Relaxed structures: Fm-3m GeTe(100) on P21/c NdS2(100)

2 cells of GeTe(100) on 1 of NdS2(100), with [011] along [010]; the film is strained by −4.0% and −4.4% in the plane and −0.2% along its normal. The learned potential PET-MAD placed the film on the substrate, for up to three pairs of terminations. DFT then relaxed up to 6 Å on each side of the interface, with the rest of the substrate held and the rest of the film rigid, and the same atoms of each slab alone.

The interface (16 Ge, 12 Nd, 24 S and 16 Te atoms), relaxed in r2SCAN+rVV10:
68
Lattice="4.0351 0 0 0 8.0378 0 0 0 60.48" pbc="T T F"
S 1.075 1.015 7.261
S 0.944 5.035 7.264
Nd 3.2 2.971 8.096
Nd 2.854 6.991 8.095
S 1.396 3.16 10.336
S 0.62 7.18 10.337
S 3.411 0.851 10.379
S 2.641 4.869 10.378
Nd 1.167 1.036 12.646
Nd 0.85 5.054 12.646
S 3.071 3.005 13.387
S 2.981 7.024 13.387
S 1.054 1.003 15.541
S 0.964 5.022 15.541
Nd 3.185 2.973 16.282
Nd 2.868 6.992 16.282
S 3.409 0.858 18.534
S 1.391 3.153 18.493
S 2.644 4.877 18.534
S 0.626 7.172 18.493
Nd 1.167 1.038 20.745
Nd 0.85 5.057 20.745
S 3.071 3.008 21.486
S 2.981 7.027 21.486
S 1.054 1.006 23.64
S 0.964 5.025 23.64
Nd 3.185 2.976 24.381
Nd 2.868 6.995 24.381
S 3.403 0.869 26.636
S 1.393 3.161 26.596
S 2.657 4.887 26.636
S 0.627 7.177 26.596
Nd 1.163 1.062 28.841
Nd 0.865 5.081 28.842
S 3.069 3.037 29.592
S 2.995 7.056 29.591
Te 1.018 1.032 32.132
Te 1.02 5.052 32.133
Ge 3.029 3.035 32.172
Ge 3.016 7.055 32.17
Te 3.015 3.045 35.222
Te 3.015 7.066 35.221
Ge 0.985 1.04 35.264
Ge 0.983 5.058 35.264
Te 1.011 1.037 38.177
Ge 3.029 3.047 38.177
Te 1.011 5.056 38.177
Ge 3.029 7.066 38.177
Ge 1.011 1.037 41.143
Te 3.029 3.047 41.143
Ge 1.011 5.056 41.143
Te 3.029 7.066 41.143
Te 1.011 1.037 44.108
Ge 3.029 3.047 44.108
Te 1.011 5.056 44.108
Ge 3.029 7.066 44.108
Ge 1.011 1.037 47.074
Te 3.029 3.047 47.074
Ge 1.011 5.056 47.074
Te 3.029 7.066 47.074
Te 1.03 1.007 50.049
Te 1.03 5.026 50.049
Ge 3.013 3.063 50.207
Ge 3.013 7.082 50.207
Ge 0.975 1.111 52.828
Ge 0.975 5.13 52.828
Te 3.056 2.998 53.086
Te 3.056 7.017 53.086

The strained slab of Fm-3m GeTe(100) alone (16 Ge and 16 Te atoms), relaxed in r2SCAN+rVV10:
32
Lattice="4.0351 0 0 0 8.0378 0 0 0 34.56" pbc="T T F"
Te 1.027 1.043 6.742
Te 1.028 5.063 6.742
Ge 3.03 3.059 7.121
Ge 3.03 7.078 7.12
Ge 1.035 1.044 9.649
Ge 1.035 5.063 9.649
Te 3.071 3.049 9.883
Te 3.07 7.069 9.883
Te 1.044 1.046 12.832
Ge 3.061 3.056 12.832
Te 1.044 5.065 12.832
Ge 3.061 7.075 12.832
Ge 1.044 1.046 15.798
Te 3.061 3.056 15.798
Ge 1.044 5.065 15.798
Te 3.061 7.075 15.798
Te 1.044 1.046 18.763
Ge 3.061 3.056 18.763
Te 1.044 5.065 18.763
Ge 3.061 7.075 18.763
Ge 1.044 1.046 21.729
Te 3.061 3.056 21.729
Ge 1.044 5.065 21.729
Te 3.061 7.075 21.729
Te 1.062 1.016 24.705
Te 1.062 5.035 24.705
Ge 3.045 3.072 24.862
Ge 3.045 7.091 24.862
Ge 1.007 1.12 27.483
Ge 1.007 5.139 27.483
Te 3.088 3.007 27.741
Te 3.088 7.026 27.741
